Relaxed surfaces of Ti4C3N (Pm-3m)

Miller indices refer to the conventional cell with roughly a = 4.3 Å. A slab's termination, or an adsorbate's site, needn't be the most stable one. Unless it was free, the lattice is the bulk crystal's, which may come from another functional.

A (100) slab (6 C, 2 N and 8 Ti atoms), relaxed in r2SCAN with the first 8 atoms held:
16
Lattice="4.3011 0 0 0 4.3011 0 0 0 21.1517" pbc="T T F"
C 2.151 0 6.082
C 0 2.151 6.082
Ti 0 0 6.173
Ti 2.151 2.151 6.213
C 0 0 8.251
Ti 2.151 0 8.251
Ti 0 2.151 8.251
N 2.151 2.151 8.251
Ti 0 0 10.378
C 2.151 0 10.42
C 0 2.151 10.42
Ti 2.151 2.151 10.383
Ti 2.151 0 12.458
Ti 0 2.151 12.458
N 2.151 2.151 12.529
C 0 0 12.618

A (100) slab (6 C, 2 N and 8 Ti atoms), relaxed in r2SCAN with the first 8 atoms held:
16
Lattice="4.3011 0 0 0 4.3011 0 0 0 21.1517" pbc="T T F"
C 0 0 6.036
N 2.151 2.151 6.12
Ti 2.151 0 6.197
Ti 0 2.151 6.197
Ti 0 0 8.251
C 2.151 0 8.251
C 0 2.151 8.251
Ti 2.151 2.151 8.251
C 0 0 10.407
Ti 2.151 0 10.389
Ti 0 2.151 10.389
N 2.151 2.151 10.417
Ti 2.151 2.151 12.441
Ti 0 0 12.478
C 2.151 0 12.569
C 0 2.151 12.569

A (100) slab with O added as an adsorbate (12 C, 4 N, 1 O and 16 Ti atoms), relaxed in r2SCAN with the first 16 atoms held:
33
Lattice="4.3011 4.3011 0 -4.3011 4.3011 0 0 0 21.1517" pbc="T T F"
C 0 2.151 6.082
C -2.151 4.301 6.082
C 2.151 4.301 6.082
C 0 6.452 6.082
Ti 0 0 6.173
Ti -2.151 2.151 6.213
Ti 2.151 2.151 6.213
Ti 0 4.301 6.173
C 0 0 8.251
N -2.151 2.151 8.251
Ti 0 2.151 8.251
N 2.151 2.151 8.251
Ti -2.151 4.301 8.251
C 0 4.301 8.251
Ti 2.151 4.301 8.251
Ti 0 6.452 8.251
Ti -2.151 2.15 10.375
C 0.001 2.151 10.412
Ti 2.153 2.153 10.388
C -2.15 4.302 10.412
Ti 0.013 4.314 10.361
C 2.152 4.312 10.421
Ti 4.284 4.284 10.386
C 0.01 6.453 10.421
Ti 0.024 2.207 12.425
Ti -2.094 4.325 12.425
N 2.113 2.113 12.465
Ti 2.146 4.315 12.507
Ti 0.014 6.447 12.507
N -2.139 2.162 12.559
C 0.031 4.332 12.615
C 0.057 0.057 12.704
O 3.714 3.714 13.745

A (100) slab with O added as an adsorbate (12 C, 4 N, 1 O and 16 Ti atoms), relaxed in r2SCAN with the first 16 atoms held:
33
Lattice="4.3011 4.3011 0 -4.3011 4.3011 0 0 0 21.1517" pbc="T T F"
C 0 0 6.036
C 0 4.301 6.036
N -2.151 2.151 6.12
N 2.151 2.151 6.12
Ti 0 2.151 6.197
Ti -2.151 4.301 6.197
Ti 2.151 4.301 6.197
Ti 0 6.452 6.197
Ti 0 0 8.251
Ti -2.151 2.151 8.251
C 0 2.151 8.251
Ti 2.151 2.151 8.251
C -2.151 4.301 8.251
Ti 0 4.301 8.251
C 2.151 4.301 8.251
C 0 6.452 8.251
C -0.003 0.012 10.407
N -2.15 2.15 10.408
Ti -0.001 2.15 10.383
N 2.137 2.154 10.417
Ti -2.164 4.317 10.361
C 0.001 4.302 10.403
Ti 2.165 4.282 10.379
Ti -0.009 6.457 10.398
Ti -2.171 2.211 12.404
Ti -0.06 4.316 12.449
Ti 0.005 0.018 12.518
Ti 2.134 2.143 12.487
C 0.048 6.408 12.5
C -0.003 2.153 12.572
C -2.176 4.327 12.582
C 2.096 4.357 12.7
O 2.716 3.71 13.727

A (100) slab with O added as an adsorbate (12 C, 4 N, 1 O and 16 Ti atoms), relaxed in r2SCAN with the first 16 atoms held:
33
Lattice="4.3011 4.3011 0 -4.3011 4.3011 0 0 0 21.1517" pbc="T T F"
C 0 2.151 6.082
C -2.151 4.301 6.082
C 2.151 4.301 6.082
C 0 6.452 6.082
Ti 0 0 6.173
Ti -2.151 2.151 6.213
Ti 2.151 2.151 6.213
Ti 0 4.301 6.173
C 0 0 8.251
N -2.151 2.151 8.251
Ti 0 2.151 8.251
N 2.151 2.151 8.251
Ti -2.151 4.301 8.251
C 0 4.301 8.251
Ti 2.151 4.301 8.251
Ti 0 6.452 8.251
Ti 0 4.301 10.348
Ti 0 0 10.447
Ti -2.151 2.151 10.364
C 0 2.161 10.416
Ti 2.151 2.151 10.364
C -2.14 4.301 10.416
C 2.14 4.301 10.416
C 0 6.441 10.416
C 0 0 12.475
Ti 0 2.195 12.451
Ti -2.106 4.301 12.451
Ti 2.106 4.301 12.451
Ti 0 6.407 12.451
N -2.151 2.151 12.56
N 2.151 2.151 12.56
C 0 4.301 12.571
O 0 0 13.805

A (100) slab with CO added as an adsorbate (13 C, 4 N, 1 O and 16 Ti atoms), relaxed in r2SCAN with the first 16 atoms held:
34
Lattice="4.3011 4.3011 0 -4.3011 4.3011 0 0 0 21.1517" pbc="T T F"
C 0 0 6.036
C 0 4.301 6.036
N -2.151 2.151 6.12
N 2.151 2.151 6.12
Ti 0 2.151 6.197
Ti -2.151 4.301 6.197
Ti 2.151 4.301 6.197
Ti 0 6.452 6.197
Ti 0 0 8.251
Ti -2.151 2.151 8.251
C 0 2.151 8.251
Ti 2.151 2.151 8.251
C -2.151 4.301 8.251
Ti 0 4.301 8.251
C 2.151 4.301 8.251
C 0 6.452 8.251
Ti 0 2.15 10.338
Ti 0.001 6.452 10.343
C 0.001 0.01 10.422
N -2.144 2.15 10.418
N 2.145 2.15 10.418
Ti -2.15 4.301 10.38
C 0.001 4.29 10.422
Ti 2.151 4.301 10.38
Ti -2.072 6.451 12.413
Ti 2.074 6.451 12.414
Ti 0.001 4.368 12.458
Ti 0.001 8.534 12.458
C -2.149 4.3 12.572
C 2.152 4.301 12.572
C 0.001 6.451 12.569
C 0.003 2.149 12.798
C 0.002 2.15 14.112
O 0 2.146 15.285

A (100) slab with CO added as an adsorbate (13 C, 4 N, 1 O and 16 Ti atoms), relaxed in r2SCAN with the first 16 atoms held:
34
Lattice="4.3011 4.3011 0 -4.3011 4.3011 0 0 0 21.1517" pbc="T T F"
C 0 2.151 6.082
C -2.151 4.301 6.082
C 2.151 4.301 6.082
C 0 6.452 6.082
Ti 0 0 6.173
Ti -2.151 2.151 6.213
Ti 2.151 2.151 6.213
Ti 0 4.301 6.173
C 0 0 8.251
N -2.151 2.151 8.251
Ti 0 2.151 8.251
N 2.151 2.151 8.251
Ti -2.151 4.301 8.251
C 0 4.301 8.251
Ti 2.151 4.301 8.251
Ti 0 6.452 8.251
Ti 0 0 10.331
Ti 0.001 4.301 10.345
C 0.001 2.141 10.422
Ti -2.15 2.151 10.379
Ti 2.151 2.151 10.379
C -2.16 4.302 10.422
C 2.161 4.301 10.422
C 0.001 6.462 10.422
Ti 0 2.235 12.44
Ti -2.065 4.303 12.439
Ti 2.068 4.301 12.44
Ti 0.002 6.368 12.439
N -2.149 2.151 12.548
N -2.149 6.451 12.548
C 0.001 4.302 12.597
C -4.298 4.302 12.927
C 0 0.006 14.238
O 0 0.005 15.414
